Relaxed surfaces of Ti7NbN8 (Fm-3m)

Miller indices refer to the conventional cell with roughly a = 8.6 Å. A slab's termination, or an adsorbate's site, needn't be the most stable one. Unless it was free, the lattice is the bulk crystal's, which may come from another functional.

A (100) slab with OH added as an adsorbate (HN24Nb3OTi21), relaxed in r2SCAN with the first 24 atoms held:
50
Lattice="6.021 0 0 0 6.021 0 0 0 25.4571" pbc="T T F"
N 3.011 3.011 6.038
N 0 0 6.149
N 3.011 0 6.157
N 0 3.011 6.157
Ti 1.512 1.512 6.304
Ti 4.51 1.512 6.304
Ti 1.512 4.51 6.304
Ti 4.51 4.51 6.304
Ti 0 0 8.33
Ti 3.011 0 8.335
N 1.477 1.477 8.296
N 4.544 1.477 8.296
Ti 0 3.011 8.335
Nb 3.011 3.011 8.283
N 1.477 4.544 8.296
N 4.544 4.544 8.296
N 0 0 10.398
N 3.011 0 10.431
Ti 1.505 1.505 10.431
Ti 4.516 1.505 10.431
N 0 3.011 10.431
Ti 1.505 4.516 10.431
Ti 4.516 4.516 10.431
N 3.011 3.011 10.464
N 1.534 1.534 12.531
N 4.485 1.535 12.527
N 1.535 4.486 12.527
N 4.487 4.487 12.529
Nb 0 0 12.595
Ti 3.01 0.001 12.583
Ti 0 3.01 12.583
Ti 3.009 3.01 12.593
Ti 4.505 1.517 14.648
Ti 1.516 4.506 14.648
N 0 0.001 14.738
N 3.011 0.001 14.687
Ti 1.528 1.528 14.666
N 0 3.011 14.687
N 3.012 3.012 14.72
Ti 4.494 4.494 14.659
Ti 3.01 0.001 16.662
Ti 0 3.011 16.662
Ti 6.019 6.019 16.658
N 1.484 1.485 16.843
N 4.537 1.487 16.805
N 1.486 4.537 16.804
N 4.537 4.538 16.837
Nb 3.016 3.017 16.974
O 3.023 3.026 18.924
H 2.476 2.478 19.49

A (100) slab with OH added as an adsorbate (HN24Nb3OTi21), relaxed in r2SCAN with the first 24 atoms held:
50
Lattice="6.021 0 0 0 6.021 0 0 0 25.4571" pbc="T T F"
N 1.488 1.488 6.081
N 4.533 1.488 6.081
N 1.488 4.533 6.081
N 4.533 4.533 6.081
Ti 0 0 6.266
Ti 3.011 0 6.281
Ti 0 3.011 6.281
Nb 3.011 3.011 6.277
N 0 0 8.22
N 3.011 0 8.269
Ti 1.508 1.508 8.289
Ti 4.513 1.508 8.289
N 0 3.011 8.269
N 3.011 3.011 8.307
Ti 1.508 4.513 8.289
Ti 4.513 4.513 8.289
Nb 0 0 10.398
Ti 3.011 0 10.398
N 1.529 1.529 10.398
N 4.492 1.529 10.398
Ti 0 3.011 10.398
Ti 3.011 3.011 10.398
N 1.529 4.492 10.398
N 4.492 4.492 10.398
N 3.013 0.002 12.502
N 6.02 0.001 12.529
Ti 4.507 1.514 12.535
N 3.012 3.009 12.451
N 6.019 3.008 12.502
Ti 1.508 1.507 12.571
Ti 1.515 4.506 12.566
Ti 4.514 4.513 12.571
Ti 3.037 0.029 14.62
Ti 5.988 0.033 14.625
Nb 3.038 2.983 14.633
Ti 5.992 2.984 14.62
N 1.477 1.477 14.671
N 4.546 1.475 14.704
N 1.481 4.54 14.678
N 4.544 4.544 14.671
Ti 1.504 1.498 16.647
Ti 1.5 4.521 16.632
Ti 4.523 4.517 16.647
N 0.011 3.019 16.761
N 0.014 6.007 16.794
N 3.002 6.01 16.761
N 3.008 3.013 16.853
Ti 4.523 1.498 17.036
O 4.564 1.457 18.879
H 4.012 2.009 19.437
